Relaxed structures: I4/mcm Ba3SiO5(001) on P21/c La2SiO5(100)

1 cell of Ba3SiO5(001) on 1 of La2SiO5(100), with [010] along [001]; the film is strained by +3.4% and −3.3% in the plane and +0.3% along its normal. The learned potential PET-MAD placed the film on the substrate, for up to three pairs of terminations. DFT then relaxed up to 6 Å on each side of the interface, with the rest of the substrate held and the rest of the film rigid, and the same atoms of each slab alone.

The interface (24 Ba, 24 La, 100 O and 20 Si atoms), relaxed in r2SCAN+rVV10:
168
Lattice="7.0117 0 0 0 7.5015 0 0 0 64" pbc="T T F"
O 5.381 4.184 7.633
O 1.875 7.061 7.631
O 6.694 1.685 7.684
O 3.188 2.057 7.674
La 3.077 4.416 7.652
La 6.583 6.833 7.651
Si 2.995 0.573 8.264
Si 6.502 3.172 8.268
O 0.812 4.177 8.3
O 4.316 7.069 8.3
O 2.751 0.82 9.906
O 6.256 2.931 9.911
O 3.131 4.634 9.903
O 6.638 6.611 9.903
La 0.793 4.695 10.787
La 4.298 6.557 10.785
La 0.518 1.007 11.03
La 4.025 2.742 11.033
O 5.261 0.927 11.915
O 1.755 2.817 11.917
O 5.526 4.762 11.984
O 2.02 6.491 11.984
O 0.614 0.531 13.496
O 4.12 3.22 13.496
Si 5.333 4.335 13.547
Si 1.827 6.917 13.547
O 3.093 0.281 14.125
O 6.598 3.47 14.125
La 5.428 1.155 14.343
La 1.922 2.596 14.343
O 1.589 5.646 14.502
O 5.095 5.607 14.502
O 0.286 1.856 16.133
O 3.792 1.895 16.133
La 6.964 4.905 16.293
La 3.458 6.347 16.293
O 2.288 4.032 16.51
O 5.793 7.221 16.51
Si 0.047 0.585 17.088
Si 3.553 3.166 17.088
O 4.766 4.281 17.139
O 1.26 6.971 17.139
O 6.862 0.994 18.665
O 3.356 2.757 18.665
O 0.116 4.699 18.721
O 3.622 6.553 18.721
La 4.862 4.686 19.613
La 1.357 6.566 19.613
La 4.567 0.935 19.816
La 1.062 2.816 19.816
O 2.303 0.948 20.709
O 5.808 2.802 20.709
O 2.568 4.744 20.765
O 6.074 6.508 20.765
O 4.664 0.531 22.29
O 1.158 3.22 22.29
Si 2.371 4.335 22.341
Si 5.877 6.917 22.341
O 0.131 0.281 22.919
O 3.637 3.47 22.919
La 2.466 1.155 23.137
La 5.972 2.596 23.137
O 2.132 5.607 23.296
O 5.638 5.646 23.296
O 0.83 1.895 24.927
O 4.335 1.856 24.927
La 4.002 4.905 25.087
La 0.496 6.347 25.087
O 6.337 4.032 25.304
O 2.831 7.221 25.304
Si 4.097 0.585 25.882
Si 0.591 3.166 25.882
O 1.804 4.281 25.933
O 5.31 6.971 25.933
O 3.927 1.015 27.445
O 0.367 2.755 27.456
O 4.185 4.653 27.542
O 0.651 6.544 27.522
La 5.411 6.49 28.335
La 1.914 4.72 28.477
La 1.614 0.96 28.589
La 5.095 2.792 28.706
O 3.162 6.721 29.391
O 6.297 0.846 29.54
O 2.813 2.791 29.459
O 6.697 4.585 29.67
Si 2.883 6.828 31.014
O 1.593 0.357 31.159
O 5.158 3.226 31.235
Si 6.481 4.241 31.274
O 2.535 5.321 31.442
O 4.059 0.177 31.754
La 6.318 0.564 31.76
La 2.871 2.854 31.947
O 0.496 3.192 32.038
O 6.39 5.634 32.103
O 3.39 3.832 33.851
Ba 1.744 5.688 33.997
Ba 5.77 3.471 34.292
O 4.962 1.491 35.697
O 6.451 5.629 35.685
O 2.755 7.31 35.742
O 1.108 3.646 35.894
Si 3.826 0.719 36.596
Ba 0.319 0.733 36.764
Ba 3.609 4.562 36.841
Si 0.195 4.664 36.771
O 2.987 1.78 37.577
O 6.145 3.817 37.692
O 4.598 7.251 37.707
O 1.114 5.535 37.813
O 0.243 0.853 39.407
Ba 4.978 2.172 39.453
Ba 1.475 3.2 39.495
O 3.678 4.545 39.548
Ba 5.945 5.941 39.542
Ba 2.489 6.985 39.517
O 2.772 1.728 41.337
O 6.336 3.629 41.336
O 1.111 5.544 41.344
O 4.673 7.432 41.338
Ba 0.219 0.828 42.324
Si 3.724 0.832 42.327
Si 0.217 4.583 42.328
Ba 3.725 4.581 42.331
O 4.616 1.795 43.312
O 1.163 3.675 43.314
O 6.282 5.485 43.319
O 2.835 7.373 43.316
O 0.217 0.83 45.146
Ba 2.45 2.209 45.146
Ba 5.953 3.216 45.145
O 3.723 4.581 45.144
Ba 1.499 5.946 45.146
Ba 4.992 6.957 45.147
O 4.617 1.794 46.98
O 1.167 3.681 46.975
O 6.278 5.479 46.973
O 2.83 7.38 46.973
Ba 0.219 0.83 47.968
Si 3.723 0.832 47.965
Si 0.218 4.583 47.964
Ba 3.725 4.579 47.961
O 1.11 5.546 48.948
O 2.776 1.734 48.956
O 6.341 3.622 48.953
O 4.668 7.426 48.951
O 0.217 0.83 50.781
Ba 5.005 2.195 50.782
Ba 1.486 3.207 50.784
O 3.723 4.581 50.782
Ba 5.956 5.96 50.783
Ba 2.447 6.966 50.782
O 2.859 1.804 52.57
O 6.369 3.607 52.602
O 1.08 5.566 52.614
O 4.58 7.33 52.598
Ba 0.221 0.837 53.509
Ba 3.736 4.567 53.478
Si 3.72 0.832 53.585
Si 0.221 4.58 53.638
O 1.281 3.69 54.516
O 6.176 5.455 54.533
O 2.729 0.014 54.59
O 4.717 1.681 54.556
Ba 2.081 2.072 56.231
Ba 5.348 7.098 56.207
O 0.2 0.85 56.379

The strained slab of I4/mcm Ba3SiO5(001) alone (24 Ba, 40 O and 8 Si atoms), relaxed in r2SCAN+rVV10:
72
Lattice="7.0117 0 0 0 7.5015 0 0 0 35.84" pbc="T T F"
O 3.679 4.554 6.679
Ba 5.606 3.335 6.811
Ba 1.787 5.807 6.904
O 6.277 5.399 8.404
O 4.811 1.726 8.513
O 1.104 3.584 8.464
O 2.668 7.491 8.481
Si 3.742 0.835 9.382
Si 0.202 4.54 9.43
Ba 0.255 0.897 9.528
Ba 3.733 4.54 9.53
O 2.901 1.82 10.423
O 1.146 5.504 10.376
O 4.58 7.33 10.398
O 6.305 3.662 10.484
O 0.233 0.834 12.147
Ba 4.982 2.178 12.245
Ba 5.968 5.945 12.225
Ba 2.478 6.97 12.216
Ba 1.495 3.223 12.252
O 3.724 4.583 12.281
O 2.779 1.725 14.066
O 6.343 3.626 14.066
O 1.117 5.542 14.073
O 4.68 7.429 14.068
Ba 0.226 0.826 15.053
Si 3.731 0.829 15.057
Si 0.224 4.58 15.057
Ba 3.732 4.579 15.061
O 4.622 1.792 16.041
O 1.169 3.673 16.043
O 6.289 5.482 16.049
O 2.842 7.37 16.046
O 0.224 0.827 17.875
Ba 2.457 2.207 17.875
Ba 5.959 3.213 17.874
O 3.73 4.578 17.873
Ba 1.506 5.943 17.875
Ba 4.998 6.955 17.877
O 4.623 1.791 19.71
O 1.174 3.679 19.704
O 6.285 5.476 19.703
O 2.837 7.377 19.703
Ba 0.226 0.828 20.698
Si 3.729 0.83 20.694
Si 0.225 4.58 20.693
Ba 3.732 4.576 20.69
O 2.783 1.731 21.686
O 6.348 3.619 21.683
O 1.116 5.543 21.678
O 4.675 7.423 21.68
O 0.224 0.828 23.51
Ba 5.011 2.192 23.512
Ba 1.492 3.204 23.513
O 3.73 4.578 23.512
Ba 5.962 5.957 23.512
Ba 2.454 6.964 23.511
O 2.865 1.802 25.3
O 6.376 3.605 25.332
O 1.086 5.564 25.343
O 4.587 7.327 25.328
Ba 0.228 0.834 26.238
Ba 3.743 4.565 26.207
Si 3.727 0.829 26.314
Si 0.228 4.577 26.368
O 1.288 3.688 27.245
O 2.736 0.011 27.319
O 4.724 1.678 27.286
O 6.182 5.452 27.263
Ba 5.355 7.095 28.937
Ba 2.088 2.069 28.96
O 0.207 0.848 29.108
